Relaxed point defects in CaAl2S2Te2 (R-3m)

Each is one defect in a periodic cell, named by the atoms that it adds and removes. Nearby atoms may have rearranged, and its site needn't be the most stable one. Unless it was free, the lattice is the bulk crystal's, which may come from another functional.

Ca in place of one Te atom (Al14Ca8S14Te13, charge -1, atomic moments summing to 0.4 μB), relaxed in r2SCAN+rVV10:
49
Lattice="-10.3321 3.5791 0 -2.0664 10.7374 0 0 -4.7722 -13.3116" pbc="T T T"
Ca -6.176 -1.181 -13.301
Ca -8.267 2.394 -13.307
Ca -6.194 5.947 -13.308
Ca -2.04 -1.215 -13.246
Ca -4.116 2.416 -13.178
Ca -10.341 6.022 -13.193
S -8.259 0.003 -11.955
S -4.102 7.095 -11.941
S -8.222 7.173 -11.858
S -4.103 -0.028 -11.84
S -10.315 3.6 -11.846
S -6.235 3.569 -11.836
S -2.072 3.722 -11.819
Al -8.629 -0.301 -9.784
Al -3.795 6.656 -9.796
Al -8.28 7.144 -9.66
Al -4.078 -0.085 -9.646
Al -6.213 3.487 -9.637
Al -10.331 3.596 -9.648
Al -2.209 4.194 -9.636
Te -1.983 -1.413 -8.589
Te -6.202 5.908 -8.552
Te -10.433 6.046 -8.568
Te -8.311 2.286 -8.542
Te -4.082 2.348 -8.547
Te -8.274 9.54 -8.546
Ca -2.054 6.249 -7.36
Te -4.135 0.015 -4.939
Te -10.339 3.619 -4.949
Te -6.203 3.58 -4.944
Te -2.085 3.658 -4.869
Te -8.227 7.172 -4.947
Te -4.104 7.152 -4.824
Te -10.355 10.717 -4.823
Al -8.287 2.44 -3.699
Al -4.181 2.378 -3.674
Al -6.236 5.922 -3.658
Al -10.297 5.999 -3.719
Al -8.212 9.51 -3.653
Al -4.135 9.609 -3.686
Al -2.075 5.975 -3.511
S -8.221 2.371 -1.553
S -10.333 6.021 -1.57
S -4.101 2.392 -1.525
S -6.152 5.993 -1.511
S -4.143 9.506 -1.541
S -8.301 9.575 -1.506
S -2.062 5.986 -1.375
Ca -10.309 3.597 -0.105

Al in place of one S atom (Al15Ca7S13Te14, charge +1), loosely relaxed in r2SCAN+rVV10:
49
Lattice="-10.3321 3.5791 0 -2.0664 10.7374 0 0 -4.7722 -13.3116" pbc="T T T"
Ca -2.076 -1.211 -13.287
Ca -2.067 5.966 -13.241
Ca -4.218 2.341 -12.885
Ca -10.245 5.904 -12.895
S -8.228 -0.018 -11.879
S -4.168 7.117 -11.867
S -4.166 -0.138 -11.817
S -10.328 3.424 -11.812
S -6.344 3.649 -11.821
S -8.124 7.206 -11.838
S -2.058 3.632 -11.712
Al -8.237 0.008 -9.701
Al -6.224 3.608 -9.651
Al -8.224 7.177 -9.668
Al -4.139 7.159 -9.689
Al -4.133 -0.012 -9.647
Al -10.331 3.559 -9.643
Al -2.058 3.631 -9.541
Te -2.077 -1.195 -8.461
Te -8.263 2.379 -8.46
Te -4.162 2.386 -8.454
Te -10.298 5.963 -8.459
Te -6.197 5.967 -8.45
Te -8.267 9.537 -8.456
Te -2.056 6.037 -8.441
Te -4.332 7.21 -5.16
Te -10.134 10.8 -5.175
Te -10.353 3.631 -4.893
Te -4.098 0.062 -4.77
Te -6.211 3.618 -4.796
Te -8.276 7.184 -4.807
Te -2.06 3.78 -4.746
Al -2.063 6.431 -3.968
Al -8.332 2.293 -3.781
Al -4.085 9.445 -3.773
Al -4.113 2.473 -3.637
Al -10.373 6.025 -3.638
Al -6.184 6.004 -3.633
Al -8.29 9.595 -3.65
Al -2.061 7.565 -1.716
S -3.892 9.184 -1.571
S -10.576 12.775 -1.577
S -4.109 2.386 -1.462
S -10.371 5.913 -1.465
S -6.056 5.991 -1.457
S -8.398 9.584 -1.472
Ca -6.233 3.537 -0.084
Ca -8.259 7.127 -0.096
Ca -6.183 10.688 -0.102

Al in place of one S atom (Al15Ca7S13Te14, charge +5), loosely relaxed in r2SCAN+rVV10:
49
Lattice="-10.3321 3.5791 0 -2.0664 10.7374 0 0 -4.7722 -13.3116" pbc="T T T"
Ca -6.108 5.991 -13.273
Ca -10.094 -1.17 -13.208
Ca -6.055 -1.244 -13.225
Ca -8.286 2.387 -13.249
Ca -10.042 6.023 -13.194
Ca -1.947 -1.45 -13.118
Ca -4.067 2.478 -11.914
S -10.343 3.609 -11.854
S -3.985 -0.171 -11.767
S -8.085 0.036 -11.773
S -6.393 3.714 -11.722
S -1.706 3.681 -11.682
S -3.971 6.916 -11.726
S -8.059 7.19 -11.742
Al -10.253 3.546 -9.677
Al -4.052 -0.146 -9.574
Al -8.01 0.077 -9.607
Al -8.172 7.162 -9.574
Al -4.142 7.15 -9.57
Al -1.83 3.499 -9.505
Al -6.264 3.65 -9.545
Te -4.081 2.363 -8.579
Te -1.959 -1.225 -8.393
Te -8.245 2.37 -8.355
Te -10.169 5.869 -8.359
Te -1.934 5.975 -8.399
Te -6.138 5.971 -8.306
Te -8.189 9.515 -8.312
Al -2.008 5.837 -5.656
Te -2.167 3.293 -5.114
Te -6.311 3.418 -4.97
Te -10.27 3.614 -4.953
Te -8.416 7.215 -4.968
Te -4.337 7.207 -5.014
Te -4.287 0.041 -4.908
Al -6.525 5.767 -3.919
Al -4.151 9.849 -3.868
Te -10.724 10.496 -3.945
Al -10.401 6.005 -3.678
Al -8.36 2.386 -3.577
Al -4.221 2.411 -3.639
Al -8.274 9.473 -3.57
Al -4.521 7.341 -2.434
S -6.03 5.98 -1.696
S -3.954 9.282 -1.651
S -3.99 2.427 -1.489
S -10.293 5.919 -1.514
S -8.122 2.442 -1.423
S -8.071 9.479 -1.42

Al in place of one S atom (Al15Ca7S13Te14, charge -1), loosely relaxed in r2SCAN+rVV10:
49
Lattice="-10.3321 3.5791 0 -2.0664 10.7374 0 0 -4.7722 -13.3116" pbc="T T T"
Ca -0.008 -4.708 -13.201
Ca -4.215 2.494 -13.016
Ca -10.297 6.036 -12.994
S -2.121 -3.486 -11.871
S -4.099 -0.007 -11.876
S -8.214 0.069 -11.861
S -10.37 3.53 -11.865
S -6.356 3.724 -11.832
S -8.162 7.28 -11.836
S -2.085 3.666 -11.675
Al -8.249 0.065 -9.69
Al -4.131 0.055 -9.701
Al -10.358 3.609 -9.689
Al -6.237 3.668 -9.667
Al -8.231 7.231 -9.67
Al -4.154 7.231 -9.699
Al -2.088 3.684 -9.509
Te -2.099 -1.136 -8.459
Te -8.285 2.441 -8.469
Te -10.303 6.002 -8.471
Te -8.258 9.603 -8.464
Te -4.209 2.419 -8.449
Te -6.194 6.027 -8.426
Te -2.076 6.113 -8.423
Te -2.114 3.363 -5.053
Te -10.281 3.631 -5.073
Te -10.224 10.616 -5.05
Te -4.104 6.904 -4.919
Te -8.245 7.118 -4.777
Te -3.968 -0.211 -4.703
Te -6.34 3.412 -4.695
Al -4.153 2.252 -3.757
Al -10.397 5.927 -3.74
Al -8.236 9.55 -3.654
Al -8.799 2.009 -3.634
Al -6.157 5.832 -3.647
Al -3.589 9.18 -3.635
Al -1.91 5.731 -3.524
Al -2.071 7.864 -1.79
S -4.098 2.456 -1.551
S -10.367 5.918 -1.541
S -6.091 6.058 -1.453
S -8.422 9.633 -1.458
S -4.055 9.52 -1.448
S -10.427 13.042 -1.435
Ca -6.19 3.63 -0.113
Ca -2.06 3.641 -0.149
Ca -8.286 7.188 -0.139
Ca -6.218 10.796 -0.143

Al in place of one S atom (Al15Ca7S13Te14, charge -3), relaxed in r2SCAN+rVV10:
49
Lattice="-10.3321 3.5791 0 -2.0664 10.7374 0 0 -4.7722 -13.3116" pbc="T T T"
Ca -4.227 2.624 -13.178
Ca -10.241 6.164 -13.172
S -2.085 -3.42 -11.853
S -10.314 3.664 -11.859
S -8.221 0.148 -11.845
S -4.082 0.157 -11.829
S -2.06 3.71 -11.751
S -6.364 3.764 -11.821
S -8.16 7.383 -11.804
Al -8.234 0.129 -9.687
Al -4.126 0.11 -9.671
Al -10.322 3.659 -9.701
Al -6.243 3.697 -9.668
Al -8.229 7.284 -9.654
Al -4.148 7.286 -9.696
Al -2.072 3.69 -9.602
Te -10.302 6.048 -8.467
Te -2.064 6.106 -8.472
Te -2.064 -1.077 -8.443
Te -8.283 2.493 -8.416
Te -4.178 2.495 -8.444
Te -6.199 6.065 -8.435
Te -8.258 9.654 -8.432
Te -10.237 10.565 -5.153
Te -4.271 7.03 -5.115
Te -2.05 3.15 -5.04
Te -4.136 -0.161 -4.804
Te -6.268 3.437 -4.795
Te -8.319 6.969 -4.783
Te -10.311 3.123 -4.542
Al -2.075 5.68 -4.103
Al -4.238 2.221 -3.76
Al -10.364 5.602 -3.653
Al -6.161 5.778 -3.724
Al -8.278 9.467 -3.744
Al -3.41 8.37 -2.926
Al -11.03 11.938 -2.907
Al -2.057 6.481 -1.784
S -4.077 2.532 -1.554
S -10.38 6.028 -1.487
S -6.144 6.134 -1.53
S -8.333 9.661 -1.529
S -8.136 2.576 -1.358
S -4.226 9.74 -1.366
Ca -8.285 7.257 -0.165
Ca -6.107 3.765 -0.087
Ca -2.064 3.767 -0.109
Ca -6.257 10.903 -0.116
Ca -10.321 3.664 -0.015

Al in place of one S atom (Al15Ca7S13Te14, charge +2, atomic moments summing to 0.3 μB), relaxed in r2SCAN+rVV10:
49
Lattice="-10.3321 3.5791 0 -2.0664 10.7374 0 0 -4.7722 -13.3116" pbc="T T T"
Ca -2.082 -1.338 -13.197
Ca -10.306 -1.148 -13.198
Ca -4.316 2.364 -12.897
Ca -10.157 5.908 -12.912
S -8.203 -0.002 -11.864
S -4.134 -0.103 -11.829
S -10.348 3.435 -11.837
S -2.057 3.565 -11.845
S -6.394 3.666 -11.799
S -4.178 7.032 -11.823
S -8.107 7.239 -11.809
Al -8.229 -0.005 -9.684
Al -10.328 3.534 -9.659
Al -4.126 -0.028 -9.648
Al -6.236 3.601 -9.626
Al -2.052 3.584 -9.647
Al -4.139 7.123 -9.643
Al -8.214 7.175 -9.633
Te -2.07 -1.216 -8.461
Te -4.139 2.383 -8.494
Te -10.314 5.944 -8.505
Te -2.042 5.961 -8.476
Te -8.273 2.362 -8.448
Te -6.202 5.953 -8.404
Te -8.257 9.543 -8.437
Te -4.258 7.2 -5.097
Te -10.208 10.783 -5.105
Te -10.351 3.647 -4.913
Te -4.133 0.073 -4.812
Te -6.188 3.635 -4.822
Te -8.278 7.19 -4.824
Te -2.065 3.746 -4.74
Al -2.068 6.292 -3.866
Al -8.288 2.356 -3.823
Al -4.129 9.507 -3.813
Al -8.299 9.59 -3.655
Al -4.124 2.458 -3.624
Al -10.355 6.015 -3.632
Al -6.19 6.024 -3.643
Al -2.065 7.807 -1.812
S -3.897 9.255 -1.587
S -10.564 12.832 -1.595
S -4.118 2.381 -1.455
S -10.381 5.916 -1.462
S -6.068 5.997 -1.468
S -8.382 9.583 -1.477
Ca -8.276 7.126 -0.092
Ca -6.208 10.701 -0.069
Ca -6.198 3.572 -0.044

Al in place of one S atom (Al15Ca7S13Te14, charge +4, atomic moments summing to 0.4 μB), loosely relaxed in r2SCAN+rVV10:
49
Lattice="-10.3321 3.5791 0 -2.0664 10.7374 0 0 -4.7722 -13.3116" pbc="T T T"
Ca -10.178 -1.175 -13.297
Ca -6.082 -1.19 -13.289
Ca -8.268 2.386 -13.279
Ca -1.978 -1.376 -13.153
Ca -10.089 6.04 -13.191
Ca -4.102 2.518 -12.161
S -10.336 3.613 -11.859
S -4.023 -0.122 -11.782
S -8.152 0.02 -11.803
S -4.002 6.98 -11.757
S -8.072 7.222 -11.78
S -6.413 3.735 -11.714
S -1.756 3.709 -11.699
Al -10.262 3.554 -9.683
Al -4.066 -0.105 -9.596
Al -8.036 0.086 -9.642
Al -8.176 7.178 -9.613
Al -4.158 7.177 -9.599
Al -1.872 3.508 -9.532
Al -6.254 3.663 -9.548
Te -4.097 2.379 -8.583
Te -1.978 -1.205 -8.405
Te -8.248 2.375 -8.366
Te -10.183 5.893 -8.392
Te -1.956 5.988 -8.42
Te -6.146 5.999 -8.316
Te -8.206 9.532 -8.348
Al -2.023 5.843 -5.678
Te -2.155 3.292 -5.125
Te -4.251 -0.009 -4.863
Te -6.302 3.473 -4.916
Te -10.346 3.564 -4.884
Te -4.272 7.147 -4.873
Te -8.375 7.177 -4.922
Te -10.669 10.512 -4.036
Al -6.444 5.824 -3.777
Al -4.217 2.386 -3.652
Al -10.403 5.983 -3.683
Al -4.187 9.691 -3.73
Al -8.358 2.393 -3.592
Al -8.266 9.452 -3.563
Al -3.942 6.964 -2.18
S -5.987 6.052 -1.606
S -4.003 9.202 -1.551
S -3.995 2.43 -1.5
S -10.319 5.967 -1.515
S -8.149 2.43 -1.434
S -8.14 9.509 -1.408
Ca -6.118 10.758 -0.002

Al in place of one S atom (Al15Ca7S13Te14, charge -2, atomic moments summing to 0.3 μB), relaxed in r2SCAN+rVV10:
49
Lattice="-10.3321 3.5791 0 -2.0664 10.7374 0 0 -4.7722 -13.3116" pbc="T T T"
Ca -10.332 -1.108 -13.301
Ca -4.201 2.588 -13.106
Ca -10.275 6.146 -13.091
S -2.102 -3.441 -11.863
S -8.22 0.122 -11.86
S -4.099 0.116 -11.819
S -10.314 3.635 -11.847
S -6.352 3.759 -11.825
S -8.159 7.36 -11.81
S -2.071 3.723 -11.716
Al -8.233 0.117 -9.699
Al -4.123 0.101 -9.656
Al -10.326 3.649 -9.686
Al -6.242 3.695 -9.668
Al -8.224 7.278 -9.655
Al -4.149 7.279 -9.703
Al -2.071 3.686 -9.564
Te -10.291 6.04 -8.463
Te -2.065 6.111 -8.469
Te -2.066 -1.09 -8.437
Te -8.28 2.477 -8.43
Te -4.187 2.486 -8.44
Te -6.191 6.061 -8.434
Te -8.262 9.646 -8.439
Te -2.063 3.131 -5.075
Te -4.249 7.003 -5.069
Te -10.236 10.583 -5.105
Te -4.116 -0.183 -4.759
Te -6.269 3.438 -4.774
Te -8.3 7.002 -4.777
Te -10.303 3.234 -4.66
Al -2.063 5.617 -4.145
Al -4.237 2.212 -3.745
Al -10.36 5.687 -3.661
Al -6.171 5.773 -3.686
Al -8.267 9.474 -3.701
Al -3.381 8.569 -3.088
Al -11.052 12.151 -3.085
Al -2.052 6.528 -1.858
S -4.061 2.527 -1.549
S -10.386 6.022 -1.49
S -6.094 6.127 -1.503
S -8.417 9.653 -1.5
S -4.198 9.658 -1.359
S -8.18 2.5 -1.343
Ca -6.117 3.735 -0.096
Ca -2.063 3.747 -0.073
Ca -8.276 7.238 -0.145
Ca -6.264 10.879 -0.135

Al in place of one Te atom (Al15Ca7S14Te13, charge +1), relaxed in r2SCAN+rVV10:
49
Lattice="-10.3321 3.5791 0 -2.0664 10.7374 0 0 -4.7722 -13.3116" pbc="T T T"
Ca -1.965 -1.134 -13.261
Ca -10.244 6.026 -13.254
Ca -4.084 2.426 -13.248
Ca -6.108 5.969 -13.246
S -8.1 0.098 -12.069
S -4.033 0.017 -11.771
S -10.289 3.641 -11.786
S -8.18 7.193 -11.792
S -6.119 3.609 -11.743
S -2.018 3.888 -11.624
S -3.849 7.05 -11.622
Al -2.204 5.889 -10.327
Al -8.359 -0.027 -9.887
Al -4.253 -0.203 -9.624
Al -10.49 3.51 -9.629
Al -6.387 3.453 -9.597
Al -8.506 7.104 -9.65
Al -2.485 3.444 -9.464
Al -4.453 6.881 -9.452
Te -8.459 2.265 -8.457
Te -8.471 9.475 -8.48
Te -2.176 -1.4 -8.4
Te -10.6 5.945 -8.414
Te -4.395 2.151 -8.319
Te -6.526 5.81 -8.33
Te -4.069 0.032 -4.806
Te -10.283 3.622 -4.808
Te -6.112 3.604 -4.801
Te -2.04 3.657 -4.829
Te -8.194 7.215 -4.839
Te -4.047 7.191 -4.833
Te -10.291 10.734 -4.846
Al -8.199 2.387 -3.671
Al -10.288 6.043 -3.676
Al -4.053 2.402 -3.581
Al -6.13 6.011 -3.634
Al -2.016 6.013 -3.557
Al -8.219 9.587 -3.607
Al -4.089 9.561 -3.606
S -8.102 2.361 -1.503
S -6.085 6.04 -1.474
S -10.262 6.145 -1.508
S -3.965 2.371 -1.409
S -1.998 6.042 -1.38
S -4.059 9.563 -1.429
S -8.185 9.659 -1.439
Ca -10.151 3.699 -0.335
Ca -6.052 3.615 -0.051
Ca -8.166 7.273 -0.028

Al in place of one Te atom (Al15Ca7S14Te13, charge +3), relaxed in r2SCAN+rVV10:
49
Lattice="-10.3321 3.5791 0 -2.0664 10.7374 0 0 -4.7722 -13.3116" pbc="T T T"
Ca -6.127 -1.251 -13.305
Ca -2.071 -1.11 -13.31
Ca -4.212 2.328 -13.263
Ca -8.295 2.431 -13.299
Ca -6.254 5.9 -13.281
Ca -10.281 5.952 -13.275
S -10.357 3.595 -11.76
S -2.072 3.847 -11.809
S -3.906 7.044 -11.78
S -8.229 7.167 -11.753
S -8.491 -0.13 -11.652
S -4.145 -0.029 -11.707
S -6.232 3.512 -11.718
Al -2.099 5.948 -10.854
Al -7.829 0.286 -9.606
Al -6.166 3.602 -9.563
Al -2.099 3.6 -9.572
Al -10.334 3.651 -9.608
Al -8.255 7.173 -9.601
Al -4.239 7.196 -9.589
Al -4.048 -0.01 -9.547
Te -10.351 6.059 -8.365
Te -1.977 -1.244 -8.334
Te -4.085 2.411 -8.341
Te -8.286 2.474 -8.29
Te -6.167 5.98 -8.334
Te -8.219 9.543 -8.304
Te -10.366 10.687 -4.858
Te -4.176 0.025 -4.847
Te -6.167 3.573 -4.802
Te -2.089 3.616 -4.801
Te -8.244 7.149 -4.823
Te -4.16 7.093 -4.829
Te -10.352 3.563 -4.672
Al -8.2 2.312 -3.666
Al -4.256 9.467 -3.685
Al -4.117 2.37 -3.573
Al -6.226 5.934 -3.563
Al -10.347 6.041 -3.644
Al -2.091 5.983 -3.564
Al -8.29 9.535 -3.627
S -8.091 2.288 -1.485
S -10.345 6.101 -1.46
S -4.373 9.381 -1.508
S -4.062 2.328 -1.392
S -6.264 5.908 -1.379
S -2.082 6.055 -1.384
S -8.287 9.537 -1.449
Ca -0.062 -0.089 -0.885

Al in place of one Te atom (Al15Ca7S14Te13, charge -3), relaxed in r2SCAN+rVV10:
49
Lattice="-10.3321 3.5791 0 -2.0664 10.7374 0 0 -4.7722 -13.3116" pbc="T T T"
Ca -2.065 -1.199 -13.264
Ca -4.121 2.41 -13.266
Ca -10.364 5.984 -13.26
Ca -6.225 -1.178 -13.244
Ca -8.275 2.378 -13.245
Ca -6.189 5.987 -13.236
Ca -2.078 5.975 -13.244
S -8.279 0.004 -11.853
S -4.132 0.015 -11.876
S -10.337 3.593 -11.852
S -6.208 3.587 -11.857
S -8.285 7.159 -11.854
S -2.081 3.586 -11.849
S -4.137 7.181 -11.842
Al -4.12 0.031 -9.671
Al -8.699 -0.248 -9.641
Al -10.308 3.6 -9.642
Al -6.207 3.599 -9.648
Al -2.055 4.105 -9.639
Al -3.671 6.948 -9.633
Al -8.257 7.169 -9.646
Te -2.067 -1.189 -8.553
Te -8.253 2.334 -8.558
Te -4.113 2.425 -8.558
Te -10.367 5.995 -8.552
Te -6.165 6.005 -8.565
Te -8.278 9.576 -8.568
Al -2.053 5.98 -7.944
Te -4.146 0.007 -4.873
Te -10.336 3.58 -4.866
Te -6.202 3.594 -4.859
Te -2.076 3.566 -4.898
Te -8.275 7.178 -4.86
Te -4.159 7.169 -4.89
Te -10.314 10.755 -4.882
Al -2.076 5.967 -3.691
Al -8.265 2.385 -3.636
Al -4.134 2.388 -3.631
Al -10.351 5.966 -3.646
Al -6.213 5.983 -3.627
Al -4.153 9.541 -3.646
Al -8.278 9.561 -3.616
S -8.273 2.4 -1.481
S -4.148 2.399 -1.471
S -10.333 5.976 -1.49
S -6.208 5.977 -1.469
S -2.074 5.967 -1.525
S -8.268 9.554 -1.459
S -4.148 9.562 -1.49

Al in place of one Te atom (Al15Ca7S14Te13, charge -2, atomic moments summing to 0.3 μB), relaxed in r2SCAN+rVV10:
49
Lattice="-10.3321 3.5791 0 -2.0664 10.7374 0 0 -4.7722 -13.3116" pbc="T T T"
Ca -6.225 -1.175 -13.268
Ca -2.072 -1.186 -13.307
Ca -8.264 2.382 -13.272
Ca -4.134 2.413 -13.274
Ca -10.365 5.978 -13.265
Ca -6.21 5.99 -13.287
Ca -2.08 5.979 -13.163
S -4.134 0.014 -11.869
S -10.332 3.572 -11.851
S -8.229 0.036 -11.816
S -2.086 3.536 -11.81
S -6.205 3.609 -11.842
S -8.293 7.163 -11.845
S -4.204 7.217 -11.847
Al -4.1 0.013 -9.681
Al -10.282 3.558 -9.66
Al -6.169 3.634 -9.651
Al -8.275 7.154 -9.653
Al -8.415 -0.088 -9.59
Al -2.064 3.769 -9.582
Al -3.904 7.096 -9.636
Te -2.053 -1.159 -8.501
Te -8.2 2.399 -8.491
Te -4.146 2.367 -8.493
Te -10.332 5.92 -8.493
Te -6.186 6.024 -8.513
Te -8.21 9.545 -8.519
Al -2.054 5.969 -8.39
Te -4.148 0.007 -4.853
Te -10.343 3.583 -4.864
Te -6.225 3.592 -4.86
Te -2.078 3.592 -4.908
Te -8.292 7.17 -4.85
Te -4.139 7.177 -4.896
Te -10.351 10.758 -4.89
Al -4.147 2.403 -3.651
Al -2.086 5.969 -3.672
Al -8.289 2.388 -3.62
Al -10.367 5.965 -3.635
Al -6.208 5.983 -3.646
Al -4.147 9.547 -3.631
Al -8.3 9.56 -3.637
S -8.299 2.407 -1.463
S -4.158 2.41 -1.494
S -10.332 5.953 -1.477
S -6.197 5.984 -1.489
S -2.08 5.982 -1.511
S -8.288 9.555 -1.478
S -4.125 9.572 -1.473

Al in place of one Ca atom (Al33Ca15S32Te32, charge +1), relaxed in r2SCAN+rVV10:
112
Lattice="8.2657 -4.7722 -13.3116 0 9.5444 -13.3116 8.2657 4.7722 13.3116" pbc="T T T"
Al 8.274 2.465 -23.096
Al 6.268 5.924 -23.096
Al 10.266 5.931 -23.095
Te 8.269 4.773 -21.778
Te 8.259 2.379 -18.169
Te 6.195 5.964 -18.171
Te 10.332 5.96 -18.17
Al 8.263 4.768 -16.96
S 6.208 1.162 -14.775
S 10.315 1.176 -14.774
S 4.129 4.794 -14.774
S 8.266 4.771 -14.798
S 12.42 4.793 -14.775
S 10.354 8.343 -14.774
S 6.17 8.358 -14.775
S 8.258 -2.674 -14.639
S 1.823 8.498 -14.639
S 14.714 8.485 -14.641
Ca 10.31 -1.204 -13.309
Ca 4.133 2.385 -13.31
Ca 8.257 2.395 -13.315
Ca 2.069 5.986 -13.309
Ca 6.213 5.967 -13.315
Ca 10.328 5.951 -13.314
Ca 8.266 9.543 -13.31
Ca 12.417 9.528 -13.309
S 8.249 -0.005 -11.869
S 12.41 7.144 -11.869
S 4.138 7.172 -11.87
S 6.192 3.584 -11.842
S 10.33 3.568 -11.843
S 8.275 7.16 -11.842
Al 4.12 -0.003 -9.685
Al 8.261 0.011 -9.708
Al 12.409 0 -9.684
Al 2.063 3.574 -9.684
Al 6.197 3.581 -9.682
Al 10.337 3.575 -9.683
Al 14.477 3.57 -9.685
Al 12.398 7.149 -9.707
Al 4.148 7.16 -9.708
Al 8.272 7.162 -9.681
Al 10.332 10.745 -9.684
Al 6.207 10.752 -9.685
Te 6.206 -1.245 -8.547
Te 10.322 -1.238 -8.545
Te 4.13 2.383 -8.463
Te 8.267 2.381 -8.47
Te 12.408 2.384 -8.463
Te 2.036 6.001 -8.545
Te 6.198 5.972 -8.47
Te 10.345 5.966 -8.472
Te 14.514 5.996 -8.546
Te 4.09 9.568 -8.546
Te 8.269 9.552 -8.462
Te 12.45 9.559 -8.548
Te 4.081 -0.019 -4.761
Te 8.262 -0.011 -4.847
Te 12.441 -0.029 -4.764
Te 2.018 3.545 -4.763
Te 14.495 3.539 -4.762
Te 6.187 3.574 -4.838
Te 10.333 3.567 -4.838
Te 4.123 7.156 -4.845
Te 8.264 7.16 -4.839
Te 12.401 7.156 -4.844
Te 6.21 10.78 -4.765
Te 10.326 10.785 -4.764
Al 6.199 -1.205 -3.625
Al 10.324 -1.212 -3.624
Al 4.133 2.391 -3.602
Al 8.258 2.378 -3.627
Al 12.383 2.379 -3.601
Al 2.053 5.971 -3.624
Al 6.195 5.965 -3.626
Al 10.333 5.959 -3.627
Al 14.467 5.966 -3.625
Al 4.123 9.541 -3.625
Al 8.27 9.53 -3.602
Al 12.411 9.543 -3.624
S 8.257 2.382 -1.467
S 6.202 5.973 -1.466
S 10.34 5.957 -1.466
S 4.122 2.397 -1.44
S 12.394 2.368 -1.439
S 8.282 9.546 -1.44
Al 0.001 -0.001 0.001
Ca 4.114 0.013 0
Ca 6.203 3.59 0.005
Ca 10.319 3.574 0.005
Ca 14.462 3.554 0.001
Ca 8.274 7.147 0.006
Ca 4.133 7.157 0.001
Ca 6.221 10.745 0
S 14.708 1.042 1.33
S 1.817 1.055 1.332
S 8.273 12.214 1.33
S 6.177 1.199 1.465
S 10.361 1.184 1.466
S 4.112 4.748 1.466
S 12.402 4.747 1.464
S 8.265 4.77 1.488
S 6.216 8.365 1.464
S 10.324 8.378 1.467
Al 8.268 4.773 3.651
Te 6.199 3.581 4.86
Te 10.336 3.577 4.86
Te 8.27 7.162 4.86
Te 8.261 4.766 8.469
Al 6.265 3.609 9.786
Al 10.262 3.616 9.787
Al 8.258 7.075 9.786

One Al vacancy (Al31Ca16S32Te32, charge -3), relaxed in r2SCAN+rVV10:
111
Lattice="8.2657 -4.7722 -13.3116 0 9.5444 -13.3116 8.2657 4.7722 13.3116" pbc="T T T"
Al 8.264 2.391 -23.004
Al 6.2 5.968 -23.004
Al 10.329 5.965 -23.004
Te 8.264 4.775 -21.78
Te 8.266 2.424 -18.215
Te 6.213 5.95 -18.219
Te 10.291 5.936 -18.209
Al 6.32 1.269 -17
Al 10.203 1.259 -16.999
Al 4.244 4.846 -16.998
Al 12.268 4.836 -16.996
Al 6.189 8.207 -16.998
Al 10.324 8.198 -16.996
S 8.262 -2.398 -14.803
S 6.179 1.161 -14.827
S 10.343 1.155 -14.825
S 4.09 4.78 -14.824
S 8.264 4.774 -14.807
S 12.434 4.772 -14.823
S 2.053 8.358 -14.801
S 6.174 8.385 -14.825
S 10.353 8.382 -14.823
S 14.471 8.355 -14.801
Ca 8.262 2.517 -13.468
Ca 6.31 5.901 -13.467
Ca 10.217 5.9 -13.464
Ca 4.158 2.406 -13.37
Ca 12.364 2.399 -13.369
Ca 8.265 9.511 -13.369
Ca 6.21 -1.171 -13.339
Ca 10.314 -1.175 -13.336
Ca 2.086 5.969 -13.335
Ca 14.436 5.966 -13.335
Ca 4.141 9.522 -13.336
Ca 12.386 9.523 -13.336
S 8.263 0.06 -11.882
S 4.182 7.128 -11.881
S 12.343 7.129 -11.88
S 6.175 3.568 -11.833
S 10.349 3.566 -11.832
S 8.263 7.183 -11.831
Al 4.139 0.011 -9.702
Al 8.265 0.018 -9.729
Al 12.389 0.009 -9.7
Al 2.075 3.585 -9.701
Al 6.198 3.582 -9.688
Al 10.331 3.58 -9.688
Al 14.453 3.584 -9.7
Al 4.147 7.152 -9.728
Al 8.265 7.161 -9.686
Al 12.384 7.153 -9.727
Al 6.201 10.729 -9.701
Al 10.329 10.731 -9.7
Te 6.206 -1.18 -8.488
Te 10.322 -1.183 -8.487
Te 4.128 2.386 -8.462
Te 8.264 2.384 -8.462
Te 12.401 2.385 -8.46
Te 2.078 5.971 -8.488
Te 6.196 5.969 -8.46
Te 10.335 5.968 -8.461
Te 14.452 5.969 -8.486
Te 4.137 9.534 -8.487
Te 12.394 9.536 -8.487
Te 8.266 9.552 -8.461
Te 4.132 0.006 -4.842
Te 8.258 -0.037 -4.838
Te 12.379 0.001 -4.838
Te 2.071 3.582 -4.843
Te 6.184 3.567 -4.827
Te 10.336 3.569 -4.827
Te 14.448 3.587 -4.84
Te 4.104 7.166 -4.836
Te 8.26 7.168 -4.827
Te 12.417 7.176 -4.836
Te 6.19 10.722 -4.839
Te 10.317 10.726 -4.84
Al 8.262 2.34 -3.651
Al 6.162 5.978 -3.65
Al 10.361 5.982 -3.652
Al 4.096 2.366 -3.636
Al 12.425 2.365 -3.637
Al 8.256 9.576 -3.634
S 4.119 2.38 -1.465
S 8.263 2.389 -1.481
S 12.406 2.38 -1.466
S 6.199 5.961 -1.48
S 10.326 5.965 -1.482
S 8.261 9.556 -1.463
Ca 6.191 3.574 -0.032
Ca 10.335 3.577 -0.033
Ca 8.261 7.164 -0.032
S 8.262 4.771 1.449
S 2.067 1.193 1.456
S 6.21 1.193 1.451
S 10.318 1.196 1.452
S 14.458 1.198 1.456
S 4.136 4.779 1.452
S 12.388 4.785 1.45
S 6.189 8.337 1.452
S 10.332 8.34 1.451
S 8.26 11.926 1.457
Al 8.265 4.775 3.61
Te 6.196 3.579 4.821
Te 10.335 3.581 4.823
Te 8.265 7.165 4.822
Te 8.257 4.771 8.473
Al 6.174 3.566 9.649
Al 10.34 3.569 9.649
Al 8.258 7.177 9.647
Ca 8.261 4.772 13.289
